Relaxed structures from a DFT study of these cases:
- an O vacancy with added 2 H near the interface of orthorhombic Hf0.5Zr0.5O2(100) on amorphous SiO2
- an O vacancy near the interface of orthorhombic Hf0.5Zr0.5O2(100) on amorphous SiO2

They can include metastable forms and reference structures, such as a clean host or a free molecule. Learned potentials proposed many of the starting structures, and made any amorphous part.

A periodic cell (H2Hf25O173Si37Zr25, charge +1, net moment 1 μB), relaxed in r2SCAN:
262
Lattice="11.3069 0 0 0.0483 11.343 0 0 0 25.8547" pbc="T T T"
O 11.156 10.273 0.03
O 6.704 1.059 0.134
O 2.845 6.008 0.131
O 9.276 1.854 0.248
O 4.913 7.659 0.226
O 0.314 6.771 0.296
O 7.233 8.842 0.262
O 4.858 4.113 0.39
O 2.416 10.92 0.373
Zr 2.398 1.836 0.945
Zr 9.083 4.104 0.917
Hf 1.068 4.965 0.92
Hf 3.523 9.294 1.046
Zr 11.261 8.597 1.171
Hf 5.89 2.766 1.335
Zr 4.611 5.838 1.272
Zr 6.801 10.698 1.266
Hf 10.433 0.605 1.426
Hf 8.201 7.389 1.386
O 8.767 10.73 1.74
O 4.229 1.59 1.778
O 10.887 3.678 1.81
O 6.561 6.193 1.847
O 1.828 8.439 1.87
O 7.658 3.317 2.41
O 2 3.406 2.433
O 5.294 10.084 2.408
O 0.901 1.087 2.466
O 9.88 7.923 2.547
O 3.172 5.582 2.641
O 8.864 5.602 2.573
O 6.461 1.021 2.736
O 4.128 7.919 2.662
O 11.009 10.228 2.683
O 0.667 6.124 2.931
O 5.259 4.019 3
O 7.457 8.655 2.975
O 2.978 10.726 3.037
O 9.751 1.615 3.103
Zr 4.57 0.505 3.613
Zr 0.228 2.852 3.602
Zr 7.027 5.111 3.631
Zr 2.385 7.326 3.603
Zr 9.234 9.695 3.712
Hf 7.919 1.81 4.012
Hf 3.4 4.077 3.999
Hf 10.267 6.301 3.998
Hf 5.619 8.591 3.959
Hf 1.221 10.884 3.978
O 3.459 1.983 4.46
O 10.29 4.238 4.508
O 5.785 6.521 4.47
O 1.217 8.794 4.5
O 8.054 11.097 4.526
O 0.472 1.285 5.049
O 5.03 10.338 5.036
O 7.264 3.555 5.059
O 2.727 5.812 5.109
O 9.543 8.092 5.056
O 1.639 3.56 5.208
O 8.429 5.834 5.221
O 6.148 1.299 5.339
O 3.921 8.082 5.282
O 10.679 10.385 5.275
O 4.652 4.249 5.728
O 0.143 6.523 5.717
O 6.93 8.807 5.686
O 2.43 11.074 5.736
O 9.129 2.01 5.767
Zr 2.271 1.801 6.268
Zr 9.073 4.085 6.287
Zr 4.553 6.344 6.271
Zr 0.049 8.638 6.267
Zr 6.817 10.883 6.29
Hf 10.33 0.627 6.617
Hf 1.324 5.139 6.619
Hf 8.104 7.43 6.59
Hf 3.606 9.672 6.626
Hf 5.833 2.875 6.659
O 6.397 6.25 7.134
O 1.897 8.518 7.133
O 4.102 1.758 7.19
O 10.917 3.971 7.151
O 8.651 10.82 7.18
O 0.788 1.141 7.65
O 7.587 3.446 7.741
O 3.108 5.646 7.678
O 9.873 7.958 7.655
O 5.361 10.227 7.662
O 8.764 5.7 7.85
O 11.028 10.222 7.843
O 1.964 3.388 7.872
O 4.232 7.975 7.92
O 6.478 1.159 7.989
O 9.715 1.74 8.436
O 0.736 6.245 8.365
O 7.488 8.556 8.354
O 3.012 10.822 8.401
O 5.22 3.974 8.475
Zr 0.133 2.876 8.924
Zr 6.932 5.248 8.925
Zr 2.454 7.425 8.9
Zr 9.211 9.734 8.893
Zr 4.683 0.652 8.966
Hf 3.357 4.064 9.22
Hf 10.19 6.428 9.197
Hf 1.166 10.883 9.201
Hf 7.874 1.937 9.347
Hf 5.675 8.704 9.293
O 5.64 6.593 9.748
O 1.211 8.791 9.678
O 10.258 4.353 9.8
O 3.472 2.011 9.954
O 8.248 11.268 9.981
O 0.542 1.263 10.238
O 5.139 10.469 10.244
O 2.787 5.809 10.271
O 9.6 8.147 10.258
O 8.393 5.997 10.421
O 10.684 10.382 10.38
O 1.545 3.597 10.468
O 7.226 3.748 10.461
O 6.163 1.45 10.668
O 3.885 8.277 10.673
O 6.962 8.901 10.982
O 9.033 2.213 11.131
O 0.04 6.514 11.074
O 4.554 4.199 11.211
O 2.198 10.901 11.158
Zr 9.045 4.298 11.491
Zr 4.447 6.535 11.521
Zr 0.124 8.687 11.464
Zr 2.184 1.641 11.562
Hf 9.854 0.407 11.675
Zr 6.69 10.912 11.675
Hf 1.217 5.098 11.811
H 3.858 4.01 11.873
Hf 8.229 7.571 11.886
Hf 6.091 2.962 12.21
O 6.388 6.312 12.21
O 1.786 8.382 12.396
Hf 3.273 9.675 12.379
O 10.892 3.883 12.463
O 8.412 10.968 12.599
O 2.804 6.01 12.786
O 2.341 3.411 12.921
O 9.89 8.287 12.901
O 3.518 0.881 12.962
O 8.856 5.818 13.014
O 10.981 10.478 12.982
Si 11.169 2.348 13.093
O 5.191 10.319 13.145
O 6.146 1.193 13.193
O 7.645 3.746 13.292
O 4.635 7.59 13.387
O 7.31 8.205 13.605
O 4.79 3.446 13.654
Si 6.153 7.122 13.672
Si 4.831 0.446 13.839
O 0.771 5.791 13.955
Si 10.328 9.405 14.033
Si 7.956 5.112 14.2
Si 3.298 3.529 14.267
O 2.719 9.918 14.296
Si 2.349 6.184 14.366
H 0.159 5.377 14.576
O 0.112 2.612 14.667
O 6.608 5.911 14.691
O 0.283 8.802 14.837
O 3.048 4.928 15.072
O 9.177 9.678 15.133
O 2.452 7.476 15.279
Si 1.837 8.996 15.269
O 2.95 2.401 15.374
O 4.782 0.661 15.451
O 8.889 4.975 15.506
O 0.381 0.302 15.98
Si 11.214 1.841 16.068
O 9.626 1.81 16.4
Si 4.124 1.872 16.358
O 9.504 7.4 16.451
O 5.127 3.147 16.558
Si 9.17 8.994 16.619
Si 9.477 5.821 16.781
O 1.717 9.573 16.797
O 10.925 5.133 17.064
O 0.685 2.739 17.171
Si 0.48 10.551 17.196
O 7.563 3.04 17.377
O 7.73 9.167 17.381
O 10.382 9.738 17.411
Si 8.861 2.195 17.772
Si 6.099 3.539 17.795
O 3.624 1.469 17.854
Si 11.228 3.856 18.06
O 8.691 5.565 18.144
O 6.155 5.117 18.194
O 0.635 0.116 18.525
O 8.426 0.859 18.554
O 9.886 3.124 18.627
Si 7.061 8.93 18.867
Si 7.381 5.817 19.035
O 5.594 2.675 19.065
O 5.451 9.036 19.167
Si 4.226 1.85 19.337
O 0.81 4.323 19.297
O 7.349 7.4 19.264
O 1.333 6.9 19.667
O 7.757 10.011 19.847
O 0.661 9.395 19.95
Si 8.507 0.064 19.957
Si 0.307 10.953 20.019
O 4.596 0.491 20.102
O 3.313 2.692 20.397
Si 1.224 5.439 20.361
O 10.067 11.108 20.359
O 7.521 5.111 20.473
O 3.116 8.712 20.476
Si 1.573 8.239 20.55
Si 4.722 8.787 20.616
O 2.676 5.133 20.97
O 1.059 0.435 21.13
O 7.925 1.011 21.109
O 5.125 4.37 21.201
O 5.245 7.437 21.349
Si 3.612 3.925 21.443
O 0.193 5.523 21.616
Si 4.684 0.154 21.691
Si 6.615 4.643 21.726
O 5.131 9.943 21.682
O 0.995 7.971 22.049
O 7.255 3.292 22.307
O 3.289 0.369 22.426
Si 7.236 1.689 22.372
O 5.736 1.103 22.466
Si 1.72 0.642 22.572
Si 0.422 6.631 22.787
O 6.502 5.776 22.881
Si 5.471 7.026 22.901
O 3.42 3.674 23.041
O 1.433 2.13 23.145
O 4.077 6.699 23.64
O 8.062 1.354 23.737
O 10.373 6.752 23.654
O 1.205 10.924 23.673
O 1.593 6.239 23.817
O 6.164 8.232 23.755
Si 2.535 2.853 24.128
Si 2.802 6.955 24.639
O 3.322 1.739 24.981
Si 7.902 1.88 25.237
Si 10.165 6.434 25.246
O 2.632 8.48 25.153
Si 5.855 8.684 25.254
Si 1.11 11.101 25.258
O 1.863 3.584 25.473
O 10.661 4.785 25.501
O 7.418 3.387 25.606
O 5.18 10.109 25.636
O 0.57 1.228 25.784
O 8.616 5.889 25.805
O 9.655 7.979 25.84

A periodic cell (H2Hf25O173Si37Zr25, charge +1, net moment 1 μB), relaxed in r2SCAN:
262
Lattice="11.3069 0 0 0.0483 11.343 0 0 0 25.8547" pbc="T T T"
O 11.16 10.273 0.038
O 6.712 1.054 0.137
O 2.852 6.005 0.138
O 4.924 7.652 0.221
O 9.282 1.853 0.256
O 0.32 6.769 0.299
O 7.242 8.84 0.258
O 4.864 4.11 0.394
O 2.422 10.915 0.378
Zr 2.403 1.836 0.95
Zr 9.088 4.101 0.92
Hf 1.072 4.961 0.922
Hf 3.528 9.281 1.03
Zr 11.263 8.595 1.175
Hf 5.896 2.762 1.337
Zr 4.616 5.835 1.276
Zr 6.805 10.693 1.269
Hf 10.437 0.605 1.434
Hf 8.207 7.386 1.382
O 8.772 10.733 1.744
O 4.232 1.591 1.786
O 10.891 3.675 1.819
O 6.568 6.19 1.846
O 1.831 8.442 1.871
O 7.662 3.314 2.412
O 2.003 3.405 2.439
O 5.288 10.089 2.405
O 0.903 1.087 2.48
O 9.881 7.921 2.546
O 3.177 5.583 2.649
O 8.871 5.598 2.574
O 4.133 7.914 2.647
O 6.467 1.02 2.74
O 11.01 10.227 2.692
O 0.671 6.122 2.933
O 5.261 4.018 3.002
O 7.456 8.665 2.964
O 9.756 1.614 3.117
O 2.976 10.732 3.061
Zr 4.568 0.511 3.617
Zr 0.233 2.849 3.61
Zr 7.03 5.109 3.632
Zr 2.389 7.329 3.602
Zr 9.236 9.693 3.712
Hf 5.616 8.592 3.946
Hf 7.921 1.808 4.017
Hf 3.398 4.076 4.003
Hf 10.273 6.297 4.001
Hf 1.219 10.886 3.992
O 3.456 1.984 4.473
O 10.294 4.23 4.519
O 5.787 6.526 4.462
O 1.208 8.791 4.5
O 8.057 11.095 4.528
O 9.544 8.089 5.049
O 5.03 10.336 5.034
O 0.469 1.29 5.075
O 7.268 3.55 5.057
O 2.724 5.813 5.117
O 1.641 3.561 5.224
O 8.434 5.826 5.214
O 6.148 1.294 5.34
O 3.909 8.087 5.256
O 10.677 10.39 5.295
O 4.649 4.252 5.724
O 0.142 6.514 5.724
O 6.931 8.809 5.67
O 9.129 2.001 5.795
O 2.416 11.079 5.753
Zr 2.264 1.808 6.29
Zr 9.082 4.078 6.289
Zr 4.544 6.352 6.264
Zr 0.051 8.628 6.271
Zr 6.82 10.877 6.279
Hf 10.338 0.624 6.643
Hf 5.814 2.88 6.649
Hf 1.335 5.136 6.645
Hf 8.097 7.423 6.572
Hf 3.606 9.674 6.611
O 6.397 6.231 7.108
O 1.9 8.518 7.126
O 4.104 1.73 7.181
O 10.919 3.968 7.182
O 8.65 10.835 7.187
O 9.861 7.95 7.639
O 0.785 1.145 7.696
O 7.575 3.437 7.721
O 3.119 5.652 7.697
O 5.358 10.236 7.659
O 8.751 5.687 7.839
O 1.975 3.395 7.908
O 4.254 7.975 7.869
O 11.019 10.22 7.864
O 6.485 1.155 7.983
O 7.479 8.558 8.323
O 0.726 6.246 8.369
O 3.008 10.798 8.406
O 9.707 1.768 8.527
O 5.211 3.944 8.474
Zr 6.91 5.239 8.905
Zr 2.49 7.425 8.89
Zr 9.183 9.728 8.893
Zr 4.672 0.644 8.962
Zr 0.16 2.895 8.969
Hf 10.177 6.411 9.162
Hf 1.172 10.853 9.217
Hf 7.822 1.943 9.304
Hf 3.363 4.065 9.32
Hf 5.663 8.709 9.277
O 5.64 6.59 9.701
O 1.217 8.772 9.669
O 10.194 4.31 9.82
O 3.44 1.98 9.944
O 8.279 11.309 9.974
O 9.599 8.136 10.218
O 5.141 10.47 10.247
O 0.474 1.219 10.299
O 2.718 5.834 10.28
O 7.279 3.75 10.448
O 8.365 6.037 10.41
O 10.703 10.309 10.394
O 1.536 3.574 10.548
O 6.135 1.483 10.626
O 3.877 8.232 10.582
O 7.01 8.971 10.916
O 11.257 6.495 11.061
O 4.493 4.215 11.204
O 2.253 10.873 11.182
O 8.902 2.186 11.409
Zr 0.141 8.608 11.448
Zr 9.03 4.432 11.54
Zr 4.427 6.456 11.486
Zr 2.197 1.585 11.56
Zr 6.71 10.969 11.65
Hf 9.998 0.337 11.689
Hf 8.224 7.633 11.846
Hf 1.185 5.209 11.921
Hf 5.955 3.098 12.139
H 8.403 2.014 12.231
O 6.374 6.391 12.18
H 3.29 3.809 12.298
O 10.858 3.869 12.444
O 1.808 8.296 12.351
Hf 3.349 9.547 12.383
O 8.445 11.072 12.581
O 2.937 5.98 12.838
O 2.546 3.492 12.916
O 9.873 8.347 12.868
O 3.567 1.061 12.974
O 8.824 5.916 13.03
O 11.014 10.495 13.019
O 6.172 1.306 13.138
Si 11.216 2.374 13.096
O 5.198 10.428 13.107
O 7.579 3.867 13.225
O 4.629 7.79 13.225
O 7.284 8.339 13.527
Si 6.119 7.268 13.598
Si 4.871 0.551 13.807
O 4.883 3.579 13.781
O 0.766 5.786 13.83
Si 10.334 9.403 14.044
Si 7.879 5.211 14.192
O 2.709 9.91 14.239
Si 3.413 3.629 14.411
Si 2.233 6.171 14.356
O 6.549 6.071 14.649
O 0.161 2.596 14.666
O 0.288 8.793 14.823
O 9.183 9.675 15.141
O 2.979 4.976 15.164
O 2.463 7.485 15.237
Si 1.847 8.988 15.243
O 4.833 0.702 15.429
O 2.99 2.43 15.403
O 8.76 5.003 15.516
O 0.382 0.299 15.982
Si 11.231 1.844 16.071
O 9.638 1.828 16.39
Si 4.162 1.871 16.378
O 9.515 7.393 16.439
O 5.137 3.165 16.596
Si 9.189 8.98 16.627
Si 9.471 5.809 16.755
O 1.742 9.58 16.766
O 10.894 5.092 17.046
O 0.7 2.722 17.186
Si 0.503 10.544 17.19
O 7.577 3.04 17.394
O 7.753 9.159 17.398
O 10.409 9.724 17.41
Si 8.876 2.191 17.772
Si 6.121 3.546 17.828
O 3.666 1.441 17.864
Si 11.229 3.849 18.054
O 8.704 5.579 18.143
O 6.171 5.12 18.226
O 0.675 0.095 18.525
O 8.437 0.847 18.541
O 9.901 3.102 18.643
Si 7.083 8.927 18.884
O 5.619 2.665 19.089
Si 7.41 5.821 19.051
O 5.47 9.032 19.176
O 0.816 4.328 19.285
O 7.373 7.402 19.299
Si 4.253 1.835 19.352
O 1.351 6.897 19.672
O 7.774 10.014 19.86
Si 8.525 0.068 19.953
O 0.665 9.386 19.97
Si 0.328 10.947 20.019
O 4.616 0.476 20.117
O 10.088 11.121 20.346
O 3.333 2.678 20.404
Si 1.234 5.433 20.357
O 7.547 5.104 20.486
O 3.129 8.715 20.478
Si 1.588 8.233 20.559
Si 4.735 8.778 20.621
O 2.683 5.118 20.969
O 1.079 0.428 21.134
O 7.947 1.018 21.107
O 5.139 4.367 21.206
Si 3.626 3.918 21.445
O 5.25 7.424 21.351
O 0.204 5.516 21.614
Si 4.701 0.139 21.705
Si 6.63 4.637 21.731
O 5.144 9.927 21.695
O 1.02 7.959 22.061
O 7.262 3.285 22.317
O 3.306 0.36 22.44
Si 7.254 1.682 22.375
O 5.759 1.085 22.477
Si 1.736 0.635 22.577
Si 0.436 6.619 22.788
O 6.514 5.768 22.888
Si 5.479 7.016 22.902
O 3.435 3.667 23.045
O 1.448 2.123 23.15
O 4.086 6.687 23.642
O 8.08 1.348 23.742
O 10.385 6.744 23.655
O 1.213 10.921 23.68
O 1.601 6.219 23.823
O 6.173 8.224 23.752
Si 2.548 2.85 24.132
Si 2.81 6.941 24.638
O 3.333 1.738 24.991
O 2.639 8.469 25.148
Si 7.91 1.875 25.24
Si 10.173 6.431 25.246
Si 5.866 8.679 25.249
Si 1.115 11.1 25.264
O 1.872 3.581 25.477
O 10.669 4.78 25.507
O 7.425 3.382 25.608
O 5.186 10.102 25.631
O 0.576 1.227 25.794
O 8.623 5.886 25.805
O 9.662 7.976 25.838

A periodic cell (H2Hf25O173Si37Zr25), relaxed in r2SCAN:
262
Lattice="11.3069 0 0 0.0483 11.343 0 0 0 25.8547" pbc="T T T"
O 9.678 7.986 0.003
O 11.181 10.269 0.04
O 6.728 1.056 0.134
O 2.872 6.005 0.164
O 4.936 7.647 0.231
O 9.301 1.856 0.251
O 0.335 6.775 0.319
O 7.255 8.838 0.258
O 4.883 4.117 0.388
O 2.442 10.918 0.383
Zr 9.102 4.11 0.93
Hf 1.087 4.965 0.938
Zr 2.417 1.84 0.957
Hf 3.548 9.291 1.062
Zr 11.283 8.602 1.195
Hf 5.909 2.768 1.34
Zr 4.637 5.831 1.299
Zr 6.823 10.696 1.274
Hf 10.453 0.607 1.437
Hf 8.223 7.395 1.4
O 8.788 10.733 1.743
O 4.249 1.593 1.78
O 10.905 3.676 1.816
O 6.589 6.195 1.851
O 1.85 8.443 1.881
O 7.677 3.317 2.412
O 2.016 3.412 2.43
O 5.309 10.086 2.409
O 0.924 1.088 2.472
O 8.887 5.604 2.578
O 9.9 7.924 2.564
O 6.481 1.019 2.733
O 3.194 5.586 2.664
O 4.149 7.918 2.662
O 11.025 10.234 2.695
O 0.688 6.121 2.938
O 5.276 4.03 2.99
O 7.474 8.668 2.971
O 2.998 10.726 3.045
O 9.771 1.617 3.104
Zr 4.59 0.511 3.626
Zr 0.247 2.853 3.615
Zr 7.049 5.117 3.644
Zr 2.409 7.331 3.623
Zr 9.256 9.695 3.733
Hf 7.939 1.809 4.018
Hf 3.416 4.079 4.016
Hf 10.293 6.3 4.018
Hf 5.638 8.594 3.967
Hf 1.242 10.884 3.995
O 3.469 1.987 4.454
O 10.309 4.235 4.511
O 5.806 6.529 4.461
O 1.228 8.795 4.504
O 8.076 11.098 4.535
O 5.046 10.339 5.04
O 0.485 1.288 5.056
O 7.28 3.554 5.053
O 2.74 5.815 5.127
O 9.557 8.092 5.067
O 1.653 3.565 5.216
O 8.452 5.831 5.224
O 6.16 1.294 5.323
O 3.929 8.085 5.267
O 10.697 10.382 5.292
O 4.671 4.253 5.71
O 0.164 6.521 5.724
O 6.948 8.81 5.684
O 2.442 11.082 5.738
O 9.148 2.008 5.76
Zr 2.271 1.814 6.29
Zr 9.09 4.084 6.298
Zr 4.559 6.35 6.282
Zr 0.063 8.634 6.293
Zr 6.832 10.89 6.305
Hf 10.347 0.628 6.64
Hf 5.846 2.876 6.649
Hf 8.119 7.433 6.604
Hf 3.622 9.68 6.625
Hf 1.357 5.141 6.66
O 6.416 6.238 7.109
O 1.918 8.525 7.13
O 4.116 1.737 7.165
O 10.927 3.986 7.173
O 8.662 10.825 7.204
O 0.807 1.146 7.662
O 7.602 3.44 7.718
O 3.138 5.658 7.7
O 9.883 7.963 7.666
O 5.373 10.235 7.667
O 1.98 3.401 7.897
O 8.771 5.695 7.856
O 4.265 7.979 7.877
O 11.036 10.228 7.867
O 6.497 1.156 7.967
O 7.496 8.559 8.344
O 9.722 1.753 8.406
O 5.224 3.951 8.418
O 0.745 6.261 8.357
O 3.02 10.807 8.396
Zr 0.154 2.888 8.941
Zr 6.921 5.243 8.911
Zr 2.497 7.432 8.901
Zr 9.22 9.737 8.926
Zr 4.666 0.683 8.953
Hf 10.213 6.41 9.211
Hf 1.192 10.857 9.241
Hf 7.895 1.945 9.331
Hf 3.416 4.033 9.334
Hf 5.678 8.706 9.288
O 5.668 6.62 9.698
O 1.218 8.774 9.669
O 10.263 4.36 9.846
O 3.425 1.99 9.938
O 8.253 11.295 10.038
O 0.467 1.227 10.233
O 2.727 5.817 10.278
O 9.6 8.129 10.253
O 5.111 10.479 10.252
O 7.26 3.727 10.413
O 8.368 6.004 10.419
O 10.693 10.336 10.408
O 1.494 3.565 10.516
O 6.111 1.487 10.585
O 3.876 8.226 10.588
O 7.008 8.983 10.942
O 9.138 2.26 11.069
O 4.622 4.304 11.074
O 0.033 6.504 11.057
O 2.196 10.878 11.186
Zr 8.975 4.32 11.49
Zr 4.446 6.441 11.491
Zr 0.138 8.647 11.459
Zr 6.631 11.006 11.576
Hf 10.075 0.563 11.652
Zr 2.082 1.677 11.653
Hf 1.318 5.156 11.838
Hf 8.23 7.607 11.862
Hf 5.894 3.087 12.136
O 6.391 6.419 12.183
O 1.806 8.308 12.37
Hf 3.307 9.588 12.373
O 10.797 3.97 12.73
O 8.422 11.101 12.657
O 2.934 5.936 12.845
O 9.884 8.313 12.894
O 3.48 0.949 12.99
O 2.179 3.362 12.971
O 8.814 5.864 13.013
O 10.993 10.493 13.006
O 6.113 1.26 13.097
O 5.197 10.39 13.094
O 7.468 3.869 13.219
O 4.618 7.761 13.243
Si 10.953 2.264 13.294
H 10.999 4.63 13.492
Si 6.113 7.278 13.608
O 7.3 8.331 13.559
H 8.37 11.202 13.617
O 4.679 3.47 13.66
Si 4.822 0.512 13.791
O 0.714 5.778 13.787
Si 10.372 9.398 14.032
Si 7.838 5.196 14.162
Si 3.182 3.506 14.271
O 2.739 9.861 14.281
Si 2.194 6.099 14.351
O 6.529 6.067 14.651
O 0.238 2.575 14.774
O 0.298 8.781 14.847
O 2.866 4.855 15.122
O 9.21 9.702 15.134
O 2.433 7.404 15.243
Si 1.866 8.927 15.253
O 4.845 0.69 15.413
O 2.937 2.35 15.395
O 8.746 4.986 15.482
O 0.421 0.258 16.034
Si 11.266 1.8 16.149
Si 4.15 1.871 16.334
O 9.662 1.764 16.444
O 9.512 7.381 16.399
O 5.125 3.167 16.546
Si 9.204 8.97 16.611
Si 9.454 5.792 16.717
O 1.763 9.496 16.79
O 10.866 5.047 17.019
Si 0.54 10.477 17.21
O 0.689 2.677 17.299
O 7.569 3.048 17.331
O 7.767 9.154 17.385
O 10.425 9.683 17.422
O 3.689 1.44 17.842
Si 8.843 2.188 17.771
Si 6.109 3.553 17.766
Si 11.187 3.841 18.08
O 8.695 5.594 18.115
O 6.165 5.129 18.172
O 8.34 0.87 18.548
O 0.745 0.008 18.552
O 9.843 3.112 18.662
Si 7.084 8.928 18.87
Si 7.393 5.82 19.013
O 5.625 2.696 19.052
O 5.472 9.054 19.17
Si 4.269 1.85 19.32
O 0.745 4.368 19.31
O 7.347 7.398 19.28
O 1.351 6.919 19.703
Si 8.493 0.079 19.944
O 7.791 9.998 19.854
Si 0.317 10.942 20.041
O 4.659 0.508 20.109
O 0.586 9.368 20.088
O 10.076 11.193 20.29
O 3.337 2.683 20.375
O 7.529 5.099 20.447
Si 1.215 5.452 20.376
O 3.117 8.773 20.453
Si 1.593 8.248 20.599
Si 4.727 8.81 20.613
O 2.667 5.107 20.962
O 7.917 0.995 21.123
O 1.048 0.444 21.152
O 5.126 4.379 21.189
Si 3.618 3.911 21.431
O 5.215 7.451 21.351
O 0.203 5.536 21.646
Si 4.705 0.169 21.698
Si 6.621 4.647 21.704
O 5.146 9.954 21.688
O 1.105 7.943 22.12
O 7.257 3.297 22.294
O 3.297 0.383 22.406
Si 7.244 1.696 22.383
O 5.745 1.109 22.499
Si 1.73 0.648 22.583
O 6.516 5.789 22.85
Si 0.467 6.619 22.831
Si 5.471 7.029 22.898
O 3.437 3.656 23.03
O 1.44 2.134 23.157
O 4.09 6.679 23.649
O 8.086 1.372 23.739
O 10.41 6.772 23.679
O 1.234 10.923 23.685
O 6.167 8.231 23.754
O 1.618 6.187 23.866
Si 2.552 2.853 24.135
Si 2.827 6.938 24.665
O 3.337 1.735 24.982
Si 7.926 1.884 25.245
O 2.654 8.468 25.161
Si 10.189 6.441 25.268
Si 5.872 8.677 25.26
Si 1.135 11.099 25.272
O 1.887 3.587 25.48
O 10.683 4.791 25.512
O 7.441 3.39 25.61
O 5.197 10.102 25.64
O 0.592 1.227 25.791
O 8.638 5.896 25.812
